Relaxed structures from a DFT study of anatase TiO2 with 2 Y for Ti and 2 interstitial H in 8 formula units; lowest arrangement found, stress-free

They can include metastable forms, forms that only their symmetry keeps from distorting, and reference structures, such as a clean host or a free molecule. Many lattices were held, and may come from another functional. Learned potentials proposed many of the starting structures, and made any amorphous part.

A crystal, started in the anatase structure (2 H, 16 O, 6 Ti and 2 Y atoms), loosely relaxed in PBEsol with the lattice free:
26
Lattice="3.7448 3.9046 -0.3507 3.5961 -3.7569 0.3527 -0.0028 0.8731 -10.5771" pbc="T T T"
Ti 3.712 4.14 -10.533
O 3.075 2.287 -9.952
H 2.059 2.235 -9.919
O 4.061 -1.686 -9.527
O 3.792 4.191 -8.579
O 3.78 0.488 -8.328
Ti 3.759 2.413 -7.968
Ti 3.72 -1.227 -7.702
O 5.638 2.48 -7.592
O 1.899 2.357 -7.485
O 3.774 2.372 -5.999
O 3.679 -0.844 -5.563
Ti 5.476 -1.192 -5.153
Ti 1.825 -1.144 -5.179
H 7.029 0.807 -5.09
O 1.514 0.762 -5.045
O 6.031 0.844 -5.035
O 5.718 -1.052 -3.304
O 1.566 -0.976 -3.344
Ti 1.809 0.924 -2.979
Y 5.514 1.045 -2.479
O 3.348 0.641 -2.069
O 3.923 -2.406 -1.711
O 5.772 -0.191 -0.519
O 1.463 -1.227 -0.428
Y 3.636 -0.686 -0.139

A crystal, started in the anatase structure (2 H, 16 O, 6 Ti and 2 Y atoms), loosely relaxed in PBEsol with the lattice free:
26
Lattice="3.7529 3.5488 -0.3521 3.9417 -3.7382 -0.3647 0.8872 -0.0147 -10.5962" pbc="T T T"
Y 5.523 -0.068 -10.852
O 5.981 -2.21 -10.449
O 5.109 2.059 -10.321
O 7.183 0.177 -9.204
O 4.114 -0.36 -8.963
Y 3.694 1.767 -8.445
Ti 3.851 -1.836 -7.991
O 5.73 -2.162 -7.594
O 5.795 1.93 -7.627
O 4.046 -1.534 -5.943
Ti 5.868 -1.95 -5.755
H 3.95 0.3 -5.824
O 3.971 1.298 -5.842
Ti 5.954 1.726 -5.791
O 6.254 -0.145 -5.386
O 1.861 -0.057 -4.882
O 5.97 -1.94 -3.638
O 2.737 -1.836 -3.444
Ti 6.188 -0.07 -3.267
Ti 2.526 -0.014 -2.912
H 4.264 2.073 -2.85
O 4.375 0.287 -2.804
O 4.258 3.074 -2.77
O 6.572 0.15 -1.465
O 2.514 -0.191 -1.07
Ti 0.73 -0.003 -0.334

A crystal, started in the anatase structure (2 H, 16 O, 6 Ti and 2 Y atoms), loosely relaxed in PBEsol with the lattice free:
26
Lattice="3.5856 3.721 -0.4401 3.6044 -3.7419 -0.2343 0.8429 0.2572 -10.7965" pbc="T T T"
Ti 7.781 0.174 -11.391
Ti 4.251 0.189 -11.033
H 6.04 -1.495 -10.887
O 4.587 2.014 -10.615
O 3.932 -1.733 -10.468
O 7.644 0.133 -9.287
O 4.738 0.138 -9.037
O 2.607 1.484 -8.733
Ti 4.47 2.148 -8.634
Ti 4.393 -1.594 -8.531
H 2.637 0.542 -8.425
O 2.698 -1.261 -7.775
O 5 -1.658 -6.692
O 4.235 2.028 -6.712
Y 2.915 -1.568 -5.499
Ti 2.918 2.145 -5.411
O 6.682 0.155 -5.056
O 2.95 0.444 -4.631
O 4.792 -1.407 -4.051
O 4.959 2.055 -4.12
Ti 4.875 0.338 -3.416
Y 1.333 0.364 -2.841
O 6.46 0.296 -2.395
O 3.569 0.376 -2.096
O 5.145 -0.924 -0.622
O 1.541 0.023 -0.541

A crystal, started in the anatase structure (2 H, 16 O, 6 Ti and 2 Y atoms), relaxed in PBEsol with the lattice free:
26
Lattice="3.5706 3.8002 -0.2436 3.5755 -3.804 -0.3994 0.8077 -0.1957 -10.8593" pbc="T T T"
O 5.995 0.108 -10.991
O 4.382 -2.032 -10.694
O 4.078 1.757 -10.595
H 6.072 0.688 -9.996
O 3.878 -0.185 -8.992
H 2.864 -0.182 -8.897
O 6.17 1.223 -8.921
O 1.24 -0.176 -8.796
Ti 4.435 -2.125 -8.704
Ti 4.423 1.827 -8.615
O 2.672 1.978 -7.898
O 4.211 -1.995 -6.772
O 4.963 1.877 -6.751
Y 2.885 1.889 -5.62
Ti 2.917 -1.933 -5.453
O 6.545 0.079 -5.066
O 2.944 -0.166 -4.801
O 4.868 -1.842 -4.221
O 4.765 1.729 -4.112
Ti 4.904 -0.07 -3.586
Y 1.329 -0.065 -2.973
O 6.375 -0.103 -2.448
O 3.602 -0.128 -2.22
O 1.534 0.028 -0.734
Ti 6.957 -0.073 -0.642
Ti 3.376 -0.068 -0.367

A crystal, started in the anatase structure (2 H, 16 O, 6 Ti and 2 Y atoms), relaxed in r2SCAN+rVV10 with the lattice free:
26
Lattice="3.5808 3.802 -0.2391 3.5853 -3.8064 -0.4052 0.8095 -0.2099 -10.8871" pbc="T T T"
O 6.009 0.166 -11.045
O 4.433 -2.03 -10.726
O 4.047 1.751 -10.623
H 6.078 0.713 -10.135
O 3.915 -0.19 -9.006
H 2.927 -0.186 -8.909
O 6.186 1.269 -8.945
O 1.208 -0.186 -8.824
Ti 4.442 -2.149 -8.722
Ti 4.447 1.817 -8.619
O 2.674 1.967 -7.916
O 4.227 -2.023 -6.781
O 4.968 1.867 -6.754
Y 2.888 1.876 -5.633
Ti 2.926 -1.95 -5.472
O 6.553 0.069 -5.073
O 2.944 -0.19 -4.817
O 4.876 -1.854 -4.216
O 4.769 1.705 -4.104
Ti 4.925 -0.086 -3.579
Y 1.331 -0.086 -2.974
O 6.401 -0.115 -2.448
O 3.603 -0.144 -2.221
O 1.539 -0.011 -0.712
Ti 6.981 -0.087 -0.635
Ti 3.382 -0.074 -0.372

A crystal, started in the anatase structure (2 H, 16 O, 6 Ti and 2 Y atoms), relaxed in LDA with the lattice free:
26
Lattice="3.5388 3.7594 -0.2364 3.5471 -3.7674 -0.4014 0.8021 -0.2092 -10.7594" pbc="T T T"
O 5.95 -0.038 -10.841
O 4.275 -2.059 -10.599
O 4.114 1.691 -10.509
H 6.032 0.547 -9.808
O 3.824 -0.221 -8.924
H 2.794 -0.213 -8.822
O 6.124 1.095 -8.788
O 1.262 -0.212 -8.727
Ti 4.393 -2.133 -8.635
Ti 4.391 1.756 -8.541
O 2.652 1.916 -7.847
O 4.179 -1.939 -6.723
O 4.925 1.89 -6.696
Y 2.862 1.907 -5.587
Ti 2.899 -1.878 -5.398
O 6.489 0.103 -5.018
O 2.935 -0.119 -4.75
O 4.812 -1.797 -4.21
O 4.745 1.751 -4.098
Ti 4.854 -0.038 -3.571
Y 1.319 -0.029 -2.947
O 6.314 -0.088 -2.429
O 3.578 -0.092 -2.202
O 1.519 0.07 -0.74
Ti 6.899 -0.068 -0.641
Ti 3.343 -0.057 -0.357
